Relaxed surfaces of Gd2Ru2O7 (Fd-3m)

Miller indices refer to the conventional cell with roughly a = 10.2 Å. A slab's termination, or an adsorbate's site, needn't be the most stable one. Unless it was free, the lattice is the bulk crystal's, which may come from another functional.

A (110) slab with NH3 added as an adsorbate (8 Gd, 3 H, 1 N, 28 O and 8 Ru atoms, net moment 2 μB), relaxed in r2SCAN with the first 16 atoms held:
48
Lattice="7.2374 0 0 0 10.2284 0 0 0 23.2171" pbc="T T F"
O 2.104 9.024 6.512
O 5.176 9.059 6.548
Gd 7.205 0.163 6.844
Ru 3.604 10.173 6.817
O 2.175 1.303 7.116
O 5.089 1.364 7.058
O 7.234 1.666 8.549
O 0.01 9.037 8.468
Ru 1.889 2.486 8.622
Ru 5.349 2.481 8.616
O 3.615 3.285 8.632
O 3.628 6.441 8.586
Gd 1.839 7.665 8.57
Gd 5.413 7.67 8.578
O 0.01 6.076 8.653
O 3.625 9.35 8.681
O 1.517 3.803 10.048
O 5.707 3.812 10.022
O 2.084 1.232 10.067
O 5.187 1.209 10.054
Gd 3.576 5.047 10.218
Ru 7.225 5.139 10.282
Ru 3.634 0.025 10.41
Gd 0.016 10.132 10.528
O 1.533 6.33 10.692
O 5.658 6.288 10.675
O 2.105 8.905 10.685
O 5.179 8.906 10.699
O 3.657 3.894 12.145
O 0.014 4.214 12.06
Ru 5.518 7.507 12.135
O 0.019 8.318 12.119
O 3.631 0.945 12.181
O 0.025 1.265 12.241
Gd 5.465 2.533 12.176
Gd 1.804 2.565 12.171
O 3.622 6.801 12.246
Ru 1.792 7.585 12.185
H 2.846 9.841 13.217
O 5.778 6.364 13.635
N 2.199 9.136 13.615
O 1.449 6.316 13.664
Ru 0.024 4.953 13.814
Gd 3.592 5.159 13.842
H 1.311 9.6 13.798
O 1.661 3.802 14.108
O 5.684 3.857 14.146
H 2.559 8.795 14.499

A (110) slab with NH3 added as an adsorbate (8 Gd, 3 H, 1 N, 28 O and 8 Ru atoms, net moment 2 μB), relaxed in r2SCAN with the first 16 atoms held:
48
Lattice="7.2374 0 0 0 10.2284 0 0 0 23.2171" pbc="T T F"
O 2.104 9.024 6.512
O 5.176 9.059 6.548
Gd 7.205 0.163 6.844
Ru 3.604 10.173 6.817
O 2.175 1.303 7.116
O 5.089 1.364 7.058
O 7.234 1.666 8.549
O 0.01 9.037 8.468
Ru 1.889 2.486 8.622
Ru 5.349 2.481 8.616
O 3.615 3.285 8.632
O 3.628 6.441 8.586
Gd 1.839 7.665 8.57
Gd 5.413 7.67 8.578
O 0.01 6.076 8.653
O 3.625 9.35 8.681
O 5.17 1.206 10.042
O 5.714 3.813 10.028
O 2.067 1.228 10.072
O 1.526 3.794 10.052
Gd 3.628 5.049 10.219
Ru 7.227 5.135 10.281
Ru 3.615 0.023 10.407
Gd 0.016 10.129 10.527
O 1.569 6.315 10.648
O 5.674 6.305 10.716
O 2.081 8.89 10.67
O 5.162 8.914 10.71
Gd 5.454 2.559 12.139
O 0.024 4.214 12.057
Ru 1.723 7.51 12.131
O 0.02 8.313 12.13
O 3.638 0.95 12.177
O 7.218 1.263 12.241
Gd 1.796 2.53 12.199
O 3.623 3.893 12.15
Ru 5.451 7.573 12.198
O 3.588 6.805 12.252
H 4.425 9.858 13.2
O 1.403 6.32 13.631
O 5.729 6.334 13.648
N 5.08 9.161 13.598
H 5.972 9.63 13.747
Ru 7.216 4.933 13.815
Gd 3.567 5.162 13.842
O 1.624 3.812 14.127
O 5.652 3.829 14.133
H 4.744 8.837 14.498

A (110) slab (8 Gd, 28 O and 8 Ru atoms, net moment 2 μB), relaxed in r2SCAN with the first 16 atoms held:
44
Lattice="7.2374 0 0 0 10.2284 0 0 0 23.2171" pbc="T T F"
O 2.104 9.024 6.512
O 5.176 9.059 6.548
Gd 7.205 0.163 6.844
Ru 3.604 10.173 6.817
O 2.175 1.303 7.116
O 5.089 1.364 7.058
O 7.234 1.666 8.549
O 0.01 9.037 8.468
Ru 1.889 2.486 8.622
Ru 5.349 2.481 8.616
O 3.615 3.285 8.632
O 3.628 6.441 8.586
Gd 1.839 7.665 8.57
Gd 5.413 7.67 8.578
O 0.01 6.076 8.653
O 3.625 9.35 8.681
O 5.183 1.203 10.04
O 5.71 3.818 10.026
O 2.07 1.228 10.063
O 1.521 3.805 10.051
Gd 3.602 5.037 10.22
Ru 7.224 5.134 10.284
Ru 3.623 0.028 10.424
Gd 0.016 10.129 10.535
O 1.556 6.335 10.646
O 5.662 6.3 10.677
O 2.086 8.896 10.687
O 5.169 8.911 10.724
O 3.635 0.978 12.142
O 0.021 4.237 12.063
Ru 1.745 7.513 12.133
Ru 5.491 7.508 12.141
O 0.015 8.294 12.126
O 0.002 1.295 12.204
Gd 1.809 2.53 12.194
Gd 5.443 2.525 12.168
O 3.637 3.898 12.162
O 3.606 6.759 12.202
O 1.437 6.334 13.633
O 5.748 6.357 13.628
Ru 0.002 4.931 13.827
Gd 3.577 5.183 13.844
O 1.628 3.827 14.13
O 5.677 3.856 14.15
